Relaxed structures from a DFT study of these cases:
- the reaction O-H* + MoCl5 → O-MoCl4* + HCl at a full inhibitor layer of (dimethylamino)trimethylsilane (bound by SiMe3(NMe2) + H* → SiC3H9* + C2H7N; 2.7 per nm²), less one molecule per cell, on amorphous Al2O3 with 7.2 OH per nm²
- MoCl5 adsorbed on a full inhibitor layer of (dimethylamino)trimethylsilane (bound by SiMe3(NMe2) + H* → SiC3H9* + C2H7N; 2.7 per nm²), less one molecule per cell, on amorphous Al2O3 with 7.2 OH per nm²
- the reaction O-[C3H9Si]* + MoCl5 → O-MoCl4* + [C3H9Si]Cl at a full inhibitor layer of (dimethylamino)trimethylsilane (bound by SiMe3(NMe2) + H* → SiC3H9* + C2H7N; 2.7 per nm²), less one molecule per cell, on amorphous Al2O3 with 7.2 OH per nm²
- the reaction O-[C3H9Si]* + MoCl5 → O-MoCl4* + [C3H9Si]Cl at a full inhibitor layer of (dimethylamino)trimethylsilane (bound by SiMe3(NMe2) + H* → SiC3H9* + C2H7N; 2.7 per nm²) on amorphous Al2O3 with 7.2 OH per nm²
- the reaction O-H* + MoCl5 → O-MoCl4* + HCl at a full inhibitor layer of (dimethylamino)trimethylsilane (bound by SiMe3(NMe2) + H* → SiC3H9* + C2H7N; 2.7 per nm²) on amorphous Al2O3 with 7.2 OH per nm²
- MoCl5 adsorbed on a full inhibitor layer of (dimethylamino)trimethylsilane (bound by SiMe3(NMe2) + H* → SiC3H9* + C2H7N; 2.7 per nm²) on amorphous Al2O3 with 7.2 OH per nm²

They can include metastable forms and reference structures, such as a clean host or a free molecule. Learned potentials proposed many of the starting structures, and made any amorphous part.

A slab (Al36C6Cl5H30MoO61Si2, net moment 1 μB), relaxed in r2SCAN+rVV10 with the first 52 atoms held:
141
Lattice="10.3634 0 0 -0.0736 10.699 0 0 0 30" pbc="T T F"
H 0.559 4.656 6
H 9.607 0.713 6.199
H 5.632 10.403 6.731
O 0.467 5.129 6.829
O 9.748 10.666 6.761
H 9.216 6.821 7.071
O 5.081 10.394 7.52
H 5.85 3.325 7.611
H 1.074 0.032 7.696
O 8.667 6.339 7.703
O 9.895 2.857 7.856
O 7.309 9.059 7.923
O 7.394 1.112 8.008
O 5.21 2.731 8.013
O 2.407 3.369 8.13
Al 9.449 4.684 8.081
Al 1.776 5.05 8.104
O 2.843 6.349 8.106
Al 8.641 10.293 8.097
O 1.708 0.529 8.281
Al 1.059 2.227 8.485
Al 5.694 1.061 8.626
O 7.882 4.029 8.639
O 9.609 8.793 8.656
Al 8.473 2.212 8.85
Al 5.698 9.097 8.78
Al 8.071 7.672 8.858
O 3.776 9.044 9.201
Al 3.864 3.176 9.336
O 0.419 4.942 9.326
O 9.387 0.712 9.424
Al 3.141 7.388 9.432
O 4.031 1.361 9.509
O 6.329 7.542 9.528
Al 2.936 10.63 9.5
O 5.972 10.427 9.972
Al 6.879 4.149 10.114
O 0.801 2.328 10.245
O 5.134 4.168 10.174
Al 10.305 8.272 10.16
O 1.593 7.613 10.329
O 9.011 7.104 10.36
O 7.605 2.534 10.503
O 2.728 4.054 10.619
Al 0.226 0.58 10.739
O 4.096 6.629 10.674
Al 0.954 4.024 10.781
O 1.936 10.629 10.955
O 7.274 5.504 11.122
Al 5.875 6.843 11.183
O 9.971 9.604 11.252
Al 4.009 4.947 11.604
Al 5.887 10.107 11.65
Al 8.888 5.922 11.717
O 10.061 4.548 11.941
Al 1.993 7.251 12.041
Al 8.039 1.847 12.096
O 9.742 1.304 12.209
O 6.399 8.463 12.222
O 6.873 0.586 12.579
O 2.484 5.644 12.562
O 5.227 5.991 12.625
O 4.422 10.542 12.617
O 0.334 7.466 12.687
Al 2.562 10.435 12.663
O 4.526 3.59 12.798
O 2.785 8.552 12.936
Al 10.131 9.151 12.901
O 7.659 3.139 13.201
O 2.333 1.446 13.311
O 8.654 5.974 13.497
O 0.925 10.249 13.54
Al 0.384 1.255 13.733
Al 3.552 2.547 13.81
Al 6.054 3.395 13.815
Al 9.598 4.389 13.866
Al 7.125 8.489 13.922
Al 5.583 0.319 14
O 8.877 8.635 13.979
O 0.203 2.937 14.349
Al 2.244 5.363 14.288
Al 5.187 6.165 14.334
Al 9.934 7.034 14.438
O 5.114 1.923 14.513
O 0.56 5.539 14.548
Al 2.864 8.261 14.695
H 1.594 3.333 14.788
O 2.577 3.694 14.777
O 3.488 6.561 14.848
O 6.729 10.019 14.825
O 6.006 4.726 14.948
O 6.498 7.177 14.868
O 9.461 0.879 14.96
O 1.139 8.057 15.247
O 3.918 9.6 15.151
O 8.623 4.18 15.448
Al 7.541 5.642 15.598
Al 9.304 2.546 15.841
Al 8.15 10.642 15.78
H 0.833 8.749 15.852
O 8.943 6.803 15.957
H 4.25 9.614 16.069
H 8.724 7.632 16.429
O 7.744 1.567 16.452
O 8.815 9.458 16.844
H 1.199 0.116 16.865
H 1.086 5.464 16.945
H 7.175 1.792 17.19
O -0.002 2.574 17.198
H 2.569 4.498 17.279
H 3.335 6.354 17.473
H 1.803 9.283 17.516
O 3.802 7.205 17.591
C 1.644 4.906 17.702
Cl 6.613 5.823 17.709
C 1.128 10.125 17.714
Cl 5.6 9.514 17.845
H 0.143 7.191 18.186
Si 9.767 9.541 18.201
Si 0.612 3.482 18.399
H 1.88 5.563 18.544
H 1.582 10.666 18.544
H 2.602 2.068 18.915
H 8.929 4.812 18.855
C 9.964 7.827 18.888
H 9.047 1.027 19.031
H 9.012 7.34 19.1
Mo 4.888 7.586 19.053
C 9.063 0.008 19.424
C 9.611 4.199 19.446
C 1.772 2.499 19.481
H 7.964 10.401 19.646
H 0.179 7.858 19.817
H 9.024 3.407 19.918
H 1.258 1.69 20.004
Cl 4.125 5.664 20.075
H 2.202 3.157 20.241
H 10.014 4.829 20.244
Cl 3.52 8.879 20.293
H 9.617 0.023 20.366
Cl 6.706 7.673 20.408

A slab (Al36C6Cl5H30MoO61Si2, net moment 1 μB), relaxed in r2SCAN+rVV10 with the first 52 atoms held:
141
Lattice="10.3634 0 0 -0.0736 10.699 0 0 0 30" pbc="T T F"
H 0.559 4.656 6
H 9.607 0.713 6.199
H 5.632 10.403 6.731
O 0.467 5.129 6.829
O 9.748 10.666 6.761
H 9.216 6.821 7.071
O 5.081 10.394 7.52
H 5.85 3.325 7.611
H 1.074 0.032 7.696
O 8.667 6.339 7.703
O 9.895 2.857 7.856
O 7.309 9.059 7.923
O 7.394 1.112 8.008
O 5.21 2.731 8.013
O 2.407 3.369 8.13
Al 9.449 4.684 8.081
Al 1.776 5.05 8.104
O 2.843 6.349 8.106
Al 8.641 10.293 8.097
O 1.708 0.529 8.281
Al 1.059 2.227 8.485
Al 5.694 1.061 8.626
O 7.882 4.029 8.639
O 9.609 8.793 8.656
Al 8.473 2.212 8.85
Al 5.698 9.097 8.78
Al 8.071 7.672 8.858
O 3.776 9.044 9.201
Al 3.864 3.176 9.336
O 0.419 4.942 9.326
O 9.387 0.712 9.424
Al 3.141 7.388 9.432
O 4.031 1.361 9.509
O 6.329 7.542 9.528
Al 2.936 10.63 9.5
O 5.972 10.427 9.972
Al 6.879 4.149 10.114
O 0.801 2.328 10.245
O 5.134 4.168 10.174
Al 10.305 8.272 10.16
O 1.593 7.613 10.329
O 9.011 7.104 10.36
O 7.605 2.534 10.503
O 2.728 4.054 10.619
Al 0.226 0.58 10.739
O 4.096 6.629 10.674
Al 0.954 4.024 10.781
O 1.936 10.629 10.955
O 7.274 5.504 11.122
Al 5.875 6.843 11.183
O 9.971 9.604 11.252
Al 4.009 4.947 11.604
Al 8.889 5.923 11.693
Al 5.902 10.138 11.666
O 10.078 4.563 11.958
Al 8.039 1.8 12.075
Al 1.997 7.288 12.094
O 9.778 1.347 12.194
O 6.343 8.435 12.169
O 7.068 0.437 12.504
O 2.477 5.653 12.565
O 5.223 5.95 12.604
O 4.402 10.509 12.625
O 0.295 7.468 12.688
Al 2.524 10.384 12.691
O 4.488 3.577 12.825
Al 10.08 9.16 12.897
O 2.748 8.529 13.129
O 7.569 3.065 13.175
O 2.31 1.415 13.324
O 8.65 5.952 13.493
O 0.875 10.243 13.539
Al 0.379 1.246 13.716
Al 3.495 2.543 13.815
Al 6.002 3.29 13.836
Al 9.743 4.387 13.83
Al 7.067 8.537 13.823
O 8.814 8.643 13.964
Al 5.186 0.13 14.244
Al 2.269 5.374 14.293
Al 5.144 6.131 14.303
O 0.249 2.919 14.36
O 5.011 1.859 14.54
Al 9.946 7.081 14.454
O 0.581 5.578 14.551
O 6.516 7.133 14.696
H 1.594 3.336 14.836
O 2.572 3.706 14.81
O 6.572 9.984 14.786
O 9.408 0.888 14.916
O 6.032 4.71 14.923
O 3.497 6.545 14.872
Al 2.818 8.277 15.011
Al 7.642 5.639 15.061
O 3.783 9.873 15.17
O 8.647 4.182 15.296
O 0.966 8.109 15.257
Al 8.013 10.69 15.641
Al 9.21 2.545 15.754
O 8.841 6.765 15.921
H 0.632 8.711 15.938
H 3.797 10.131 16.126
O 7.572 1.631 16.249
H 8.545 7.591 16.349
O 8.546 9.527 16.795
O 2.95 8.072 16.934
H 7.025 1.842 17.009
H 0.494 5.734 17.083
O 10.094 2.663 17.218
H 2.337 7.352 17.157
Cl 5.982 8.151 17.336
H 1.981 4.787 17.386
H 0.555 0.606 17.53
H 1.166 9.662 17.634
C 1.049 5.156 17.826
C 0.504 10.386 18.118
Cl 4 10.622 18.171
H 8.206 4.951 18.267
Si 9.136 9.735 18.332
Si -0.003 3.72 18.429
H 1.309 5.801 18.671
H 9.648 7.324 18.651
Mo 4.146 8.283 18.673
H 8.375 1.294 18.899
Cl 4.309 5.982 18.881
C 8.731 4.4 19.053
H 0.976 10.625 19.073
H 7.106 0.072 19.166
C 9.086 8.088 19.193
C 8.174 0.283 19.259
H 8.059 7.734 19.305
H 8.071 3.603 19.407
H 1.838 2.423 19.464
C 0.902 2.866 19.816
Cl 2.163 8.223 19.82
H 8.877 5.092 19.886
H 9.52 8.163 20.193
H 8.411 0.264 20.326
H 0.301 2.067 20.256
H 1.148 3.574 20.612
Cl 5.341 8.737 20.553

A slab (Al36C6H30O61Si2), relaxed in r2SCAN+rVV10 with the first 52 atoms held:
135
Lattice="10.3634 0 0 -0.0736 10.699 0 0 0 27.5" pbc="T T F"
H 0.559 4.656 6
H 9.607 0.713 6.199
H 5.632 10.403 6.731
O 0.467 5.129 6.829
O 9.748 10.666 6.761
H 9.216 6.821 7.071
O 5.081 10.394 7.52
H 5.85 3.325 7.611
H 1.074 0.032 7.696
O 8.667 6.339 7.703
O 9.895 2.857 7.856
O 7.309 9.059 7.923
O 7.394 1.112 8.008
O 5.21 2.731 8.013
O 2.407 3.369 8.13
Al 9.449 4.684 8.081
Al 1.776 5.05 8.104
O 2.843 6.349 8.106
Al 8.641 10.293 8.097
O 1.708 0.529 8.281
Al 1.059 2.227 8.485
Al 5.694 1.061 8.626
O 7.882 4.029 8.639
O 9.609 8.793 8.656
Al 8.473 2.212 8.85
Al 5.698 9.097 8.78
Al 8.071 7.672 8.858
O 3.776 9.044 9.201
Al 3.864 3.176 9.336
O 0.419 4.942 9.326
O 9.387 0.712 9.424
Al 3.141 7.388 9.432
O 4.031 1.361 9.509
O 6.329 7.542 9.528
Al 2.936 10.63 9.5
O 5.972 10.427 9.972
Al 6.879 4.149 10.114
O 0.801 2.328 10.245
O 5.134 4.168 10.174
Al 10.305 8.272 10.16
O 1.593 7.613 10.329
O 9.011 7.104 10.36
O 7.605 2.534 10.503
O 2.728 4.054 10.619
Al 0.226 0.58 10.739
O 4.096 6.629 10.674
Al 0.954 4.024 10.781
O 1.936 10.629 10.955
O 7.274 5.504 11.122
Al 5.875 6.843 11.183
O 9.971 9.604 11.252
Al 4.009 4.947 11.604
Al 5.882 10.123 11.644
Al 8.892 5.927 11.702
O 10.066 4.553 11.953
Al 8.008 1.815 12.091
Al 1.994 7.278 12.082
O 9.73 1.315 12.203
O 6.368 8.452 12.196
O 4.383 10.543 12.51
O 6.882 0.55 12.581
O 2.476 5.649 12.565
O 5.236 5.972 12.618
O 0.285 7.442 12.673
Al 2.546 10.397 12.689
O 4.492 3.599 12.809
Al 10.098 9.143 12.902
O 2.753 8.53 13.072
O 7.605 3.12 13.174
O 2.3 1.44 13.3
O 8.626 5.935 13.507
O 0.89 10.239 13.526
Al 0.375 1.226 13.717
Al 3.505 2.548 13.796
Al 6.013 3.339 13.808
Al 9.702 4.35 13.826
Al 7.073 8.519 13.875
O 8.823 8.619 13.963
Al 5.351 0.229 14.053
Al 2.258 5.39 14.299
Al 5.144 6.15 14.32
O 0.22 2.891 14.362
O 5.057 1.911 14.501
O 0.557 5.528 14.538
Al 9.961 7.055 14.45
H 1.616 3.336 14.839
O 2.578 3.709 14.802
O 6.501 7.151 14.8
O 6.619 9.995 14.798
O 9.428 0.843 14.948
O 6.038 4.724 14.929
O 3.5 6.541 14.872
Al 2.862 8.335 14.943
O 3.876 10.001 14.921
Al 7.652 5.632 15.089
O 0.997 8.053 15.188
O 8.649 4.163 15.346
Al 8.038 10.662 15.696
Al 9.251 2.519 15.771
O 8.86 6.76 15.938
H 3.901 10.072 15.892
H 0.831 8.373 16.085
O 7.62 1.614 16.298
H 8.55 7.599 16.33
O 3.101 8.544 16.691
O 8.457 9.479 16.878
H 7.039 1.872 17.014
H 0.629 5.608 17.132
O 10.172 2.571 17.225
H 3.022 7.785 17.268
H 2.094 4.688 17.531
H 0.65 0.329 17.91
C 1.134 5.042 17.92
H 1.127 9.346 17.934
H 8.263 4.795 18.289
Si 9.032 9.559 18.425
C 0.459 10.066 18.417
Si 0.064 3.596 18.46
H 9.409 7.119 18.638
H 1.338 5.717 18.756
H 8.312 1.126 18.997
C 8.783 4.25 19.081
H 7.791 7.549 19.193
C 8.836 7.87 19.185
H 6.965 10.626 19.31
C 8.112 0.123 19.38
H 8.137 3.434 19.415
H 0.826 10.189 19.44
H 1.864 2.25 19.517
C 0.926 2.699 19.853
H 8.903 4.937 19.922
H 9.191 7.865 20.219
H 0.302 1.897 20.254
H 8.379 0.121 20.44
H 1.157 3.383 20.674

A slab (Al36C6H30O61Si2), relaxed in r2SCAN+rVV10 with the first 52 atoms held:
135
Lattice="10.3634 0 0 -0.0736 10.699 0 0 0 27.5" pbc="T T F"
H 0.559 4.656 6
H 9.607 0.713 6.199
H 5.632 10.403 6.731
O 0.467 5.129 6.829
O 9.748 10.666 6.761
H 9.216 6.821 7.071
O 5.081 10.394 7.52
H 5.85 3.325 7.611
H 1.074 0.032 7.696
O 8.667 6.339 7.703
O 9.895 2.857 7.856
O 7.309 9.059 7.923
O 7.394 1.112 8.008
O 5.21 2.731 8.013
O 2.407 3.369 8.13
Al 9.449 4.684 8.081
Al 1.776 5.05 8.104
O 2.843 6.349 8.106
Al 8.641 10.293 8.097
O 1.708 0.529 8.281
Al 1.059 2.227 8.485
Al 5.694 1.061 8.626
O 7.882 4.029 8.639
O 9.609 8.793 8.656
Al 8.473 2.212 8.85
Al 5.698 9.097 8.78
Al 8.071 7.672 8.858
O 3.776 9.044 9.201
Al 3.864 3.176 9.336
O 0.419 4.942 9.326
O 9.387 0.712 9.424
Al 3.141 7.388 9.432
O 4.031 1.361 9.509
O 6.329 7.542 9.528
Al 2.936 10.63 9.5
O 5.972 10.427 9.972
Al 6.879 4.149 10.114
O 0.801 2.328 10.245
O 5.134 4.168 10.174
Al 10.305 8.272 10.16
O 1.593 7.613 10.329
O 9.011 7.104 10.36
O 7.605 2.534 10.503
O 2.728 4.054 10.619
Al 0.226 0.58 10.739
O 4.096 6.629 10.674
Al 0.954 4.024 10.781
O 1.936 10.629 10.955
O 7.274 5.504 11.122
Al 5.875 6.843 11.183
O 9.971 9.604 11.252
Al 4.009 4.947 11.604
Al 5.879 10.122 11.643
Al 8.892 5.927 11.702
O 10.067 4.554 11.955
Al 8.006 1.816 12.092
Al 1.995 7.278 12.081
O 9.728 1.312 12.203
O 6.369 8.454 12.197
O 4.382 10.546 12.505
O 6.874 0.552 12.585
O 2.477 5.65 12.566
O 5.238 5.973 12.618
O 0.287 7.442 12.673
Al 2.548 10.398 12.687
O 4.49 3.602 12.81
Al 10.1 9.144 12.902
O 2.754 8.529 13.07
O 7.603 3.118 13.174
O 2.3 1.442 13.3
O 8.628 5.938 13.507
O 0.894 10.239 13.524
Al 0.379 1.226 13.717
Al 3.506 2.548 13.799
Al 6.013 3.341 13.809
Al 9.707 4.352 13.826
Al 7.075 8.52 13.876
Al 5.361 0.233 14.046
O 8.826 8.621 13.965
Al 2.261 5.392 14.3
Al 5.146 6.152 14.321
O 0.218 2.891 14.36
O 5.059 1.913 14.5
O 0.56 5.529 14.54
Al 9.963 7.056 14.451
O 2.583 3.711 14.808
O 6.502 7.152 14.802
O 6.625 9.995 14.799
O 9.434 0.839 14.948
H 1.625 3.338 14.852
O 6.04 4.726 14.93
O 3.503 6.543 14.875
Al 2.864 8.337 14.94
O 3.887 10 14.916
Al 7.655 5.633 15.09
O 1.001 8.053 15.188
O 8.65 4.164 15.344
Al 8.043 10.658 15.696
Al 9.253 2.518 15.767
O 8.863 6.76 15.938
H 3.919 10.06 15.887
H 0.839 8.369 16.087
O 7.625 1.613 16.293
H 8.556 7.599 16.333
O 3.102 8.553 16.687
O 8.461 9.477 16.881
H 7.037 1.874 17.003
H 0.637 5.6 17.123
O 10.173 2.572 17.223
H 3.061 7.791 17.266
H 2.093 4.687 17.569
H 0.646 0.333 17.912
C 1.123 5.045 17.929
H 1.127 9.352 17.96
H 8.249 4.805 18.236
Si 9.028 9.565 18.431
C 0.455 10.076 18.43
Si 0.042 3.603 18.457
H 9.41 7.127 18.651
H 1.305 5.73 18.762
H 8.295 1.13 18.987
C 8.749 4.26 19.042
H 7.797 7.554 19.222
C 8.84 7.88 19.2
H 6.951 10.626 19.297
C 8.097 0.128 19.375
H 8.093 3.445 19.361
H 0.814 10.214 19.454
H 1.817 2.257 19.554
C 0.878 2.715 19.872
H 8.85 4.947 19.885
H 9.207 7.883 20.229
H 0.244 1.922 20.275
H 8.356 0.133 20.437
H 1.103 3.409 20.687

A slab (Al36C6H30O61Si2), relaxed in r2SCAN+rVV10 with the first 52 atoms held:
135
Lattice="10.3634 0 0 -0.0736 10.699 0 0 0 27.5" pbc="T T F"
H 0.559 4.656 6
H 9.607 0.713 6.199
H 5.632 10.403 6.731
O 0.467 5.129 6.829
O 9.748 10.666 6.761
H 9.216 6.821 7.071
O 5.081 10.394 7.52
H 5.85 3.325 7.611
H 1.074 0.032 7.696
O 8.667 6.339 7.703
O 9.895 2.857 7.856
O 7.309 9.059 7.923
O 7.394 1.112 8.008
O 5.21 2.731 8.013
O 2.407 3.369 8.13
Al 9.449 4.684 8.081
Al 1.776 5.05 8.104
O 2.843 6.349 8.106
Al 8.641 10.293 8.097
O 1.708 0.529 8.281
Al 1.059 2.227 8.485
Al 5.694 1.061 8.626
O 7.882 4.029 8.639
O 9.609 8.793 8.656
Al 8.473 2.212 8.85
Al 5.698 9.097 8.78
Al 8.071 7.672 8.858
O 3.776 9.044 9.201
Al 3.864 3.176 9.336
O 0.419 4.942 9.326
O 9.387 0.712 9.424
Al 3.141 7.388 9.432
O 4.031 1.361 9.509
O 6.329 7.542 9.528
Al 2.936 10.63 9.5
O 5.972 10.427 9.972
Al 6.879 4.149 10.114
O 0.801 2.328 10.245
O 5.134 4.168 10.174
Al 10.305 8.272 10.16
O 1.593 7.613 10.329
O 9.011 7.104 10.36
O 7.605 2.534 10.503
O 2.728 4.054 10.619
Al 0.226 0.58 10.739
O 4.096 6.629 10.674
Al 0.954 4.024 10.781
O 1.936 10.629 10.955
O 7.274 5.504 11.122
Al 5.875 6.843 11.183
O 9.971 9.604 11.252
Al 4.009 4.947 11.604
Al 5.879 10.122 11.643
Al 8.892 5.927 11.702
O 10.067 4.554 11.955
Al 8.006 1.816 12.092
Al 1.995 7.278 12.081
O 9.728 1.312 12.203
O 6.369 8.454 12.197
O 4.382 10.546 12.505
O 6.874 0.553 12.585
O 2.477 5.65 12.566
O 5.238 5.973 12.618
O 0.286 7.442 12.673
Al 2.548 10.398 12.687
O 4.491 3.602 12.81
Al 10.1 9.144 12.902
O 2.754 8.529 13.07
O 7.604 3.119 13.174
O 2.3 1.442 13.3
O 8.628 5.937 13.507
O 0.894 10.239 13.524
Al 0.379 1.226 13.717
Al 3.507 2.548 13.798
Al 6.013 3.341 13.809
Al 9.706 4.351 13.826
Al 7.075 8.52 13.876
Al 5.36 0.232 14.046
O 8.826 8.621 13.965
Al 2.261 5.392 14.3
Al 5.146 6.152 14.321
O 0.219 2.891 14.36
O 5.059 1.913 14.5
O 0.56 5.529 14.54
Al 9.963 7.056 14.451
O 2.583 3.711 14.808
O 6.502 7.152 14.802
O 6.625 9.995 14.799
O 9.434 0.84 14.948
H 1.625 3.338 14.851
O 6.04 4.726 14.93
O 3.503 6.543 14.874
Al 2.864 8.337 14.939
O 3.887 10.001 14.915
Al 7.655 5.633 15.09
O 1.001 8.053 15.188
O 8.65 4.164 15.345
Al 8.043 10.658 15.696
Al 9.253 2.518 15.768
O 8.863 6.76 15.938
H 3.919 10.059 15.887
H 0.839 8.369 16.086
O 7.625 1.613 16.294
H 8.556 7.599 16.333
O 3.103 8.552 16.687
O 8.461 9.476 16.881
H 7.039 1.873 17.005
H 0.635 5.601 17.12
O 10.174 2.572 17.223
H 3.061 7.791 17.266
H 2.096 4.69 17.556
H 0.649 0.33 17.911
C 1.127 5.045 17.923
H 1.127 9.347 17.956
H 8.252 4.795 18.257
Si 9.03 9.563 18.43
C 0.457 10.072 18.427
Si 0.053 3.601 18.457
H 9.406 7.125 18.648
H 1.312 5.73 18.756
H 8.3 1.13 18.985
C 8.765 4.255 19.059
H 7.795 7.554 19.222
C 8.839 7.878 19.199
H 6.956 10.628 19.301
C 8.102 0.129 19.375
H 8.116 3.439 19.39
H 1.839 2.254 19.533
H 0.818 10.207 19.451
C 0.903 2.711 19.862
H 8.874 4.946 19.897
H 9.208 7.88 20.228
H 0.274 1.917 20.27
H 8.364 0.135 20.436
H 1.136 3.403 20.676

A slab (Al36C6Cl5H30MoO61Si2, net moment 1 μB), relaxed in r2SCAN+rVV10 with the first 52 atoms held:
141
Lattice="10.3634 0 0 -0.0736 10.699 0 0 0 30" pbc="T T F"
H 0.559 4.656 6
H 9.607 0.713 6.199
H 5.632 10.403 6.731
O 0.467 5.129 6.829
O 9.748 10.666 6.761
H 9.216 6.821 7.071
O 5.081 10.394 7.52
H 5.85 3.325 7.611
H 1.074 0.032 7.696
O 8.667 6.339 7.703
O 9.895 2.857 7.856
O 7.309 9.059 7.923
O 7.394 1.112 8.008
O 5.21 2.731 8.013
O 2.407 3.369 8.13
Al 9.449 4.684 8.081
Al 1.776 5.05 8.104
O 2.843 6.349 8.106
Al 8.641 10.293 8.097
O 1.708 0.529 8.281
Al 1.059 2.227 8.485
Al 5.694 1.061 8.626
O 7.882 4.029 8.639
O 9.609 8.793 8.656
Al 8.473 2.212 8.85
Al 5.698 9.097 8.78
Al 8.071 7.672 8.858
O 3.776 9.044 9.201
Al 3.864 3.176 9.336
O 0.419 4.942 9.326
O 9.387 0.712 9.424
Al 3.141 7.388 9.432
O 4.031 1.361 9.509
O 6.329 7.542 9.528
Al 2.936 10.63 9.5
O 5.972 10.427 9.972
Al 6.879 4.149 10.114
O 0.801 2.328 10.245
O 5.134 4.168 10.174
Al 10.305 8.272 10.16
O 1.593 7.613 10.329
O 9.011 7.104 10.36
O 7.605 2.534 10.503
O 2.728 4.054 10.619
Al 0.226 0.58 10.739
O 4.096 6.629 10.674
Al 0.954 4.024 10.781
O 1.936 10.629 10.955
O 7.274 5.504 11.122
Al 5.875 6.843 11.183
O 9.971 9.604 11.252
Al 4.009 4.947 11.604
Al 5.875 10.118 11.644
Al 8.886 5.923 11.704
O 10.076 4.564 11.955
Al 8.003 1.815 12.098
Al 2.007 7.277 12.077
O 9.727 1.308 12.203
O 6.38 8.456 12.191
O 4.382 10.525 12.542
O 6.867 0.549 12.585
O 2.491 5.655 12.573
O 5.235 5.974 12.608
O 0.321 7.471 12.696
Al 2.54 10.414 12.682
O 4.494 3.604 12.827
Al 10.107 9.161 12.899
O 2.767 8.539 13.061
O 7.594 3.11 13.178
O 2.309 1.439 13.308
O 8.649 5.956 13.505
O 0.896 10.249 13.539
Al 0.36 1.238 13.73
Al 3.508 2.55 13.816
Al 6.016 3.332 13.834
Al 9.73 4.38 13.838
Al 7.105 8.53 13.868
O 8.853 8.627 13.966
Al 5.385 0.223 14.053
Al 2.28 5.389 14.309
Al 5.175 6.148 14.308
O 0.231 2.909 14.356
O 5.05 1.888 14.507
O 0.585 5.566 14.535
Al 9.989 7.086 14.46
H 1.614 3.344 14.847
O 2.58 3.714 14.806
O 6.521 7.159 14.766
O 6.639 9.989 14.8
O 9.399 0.87 14.937
O 6.061 4.736 14.921
O 3.527 6.568 14.859
Al 2.892 8.31 14.886
O 3.894 9.874 15.015
Al 7.669 5.656 15.104
O 8.666 4.191 15.336
O 1.089 8.086 15.263
Al 8.019 10.694 15.737
Al 9.221 2.539 15.779
O 8.889 6.793 15.927
H 4.054 10.095 15.956
H 0.825 8.505 16.094
O 7.589 1.652 16.283
H 8.589 7.619 16.358
O 3.258 8.167 16.886
O 8.562 9.516 16.871
H 0.81 0.288 16.988
H 6.971 1.935 16.964
H 0.5 5.557 16.958
O 10.137 2.566 17.225
H 2.032 4.722 17.323
H 1.431 9.469 17.631
Cl 4.771 3.193 17.731
C 1.078 5.063 17.74
C 0.758 10.305 17.839
Cl 6.337 7.352 17.94
Cl 5.159 10.357 17.855
H 4.684 4.366 18.287
Mo 4.241 8.208 18.297
Si 9.405 9.698 18.288
Si 0.104 3.621 18.423
H 8.29 4.81 18.38
H 9.88 7.259 18.43
H 1.301 5.79 18.521
H 1.289 0.149 18.669
H 8.542 1.19 18.968
C 8.869 4.282 19.145
C 9.581 8.046 19.127
H 2.052 2.397 19.346
C 8.6 0.195 19.412
Cl 3.834 6.183 19.38
H 8.239 3.486 19.55
H 8.659 7.722 19.613
H 7.513 10.55 19.629
C 1.117 2.792 19.753
H -0.005 8.109 19.895
H 9.059 4.993 19.952
Cl 3.256 9.179 20.109
H 0.58 1.968 20.228
H 9.131 0.287 20.363
H 1.378 3.511 20.534
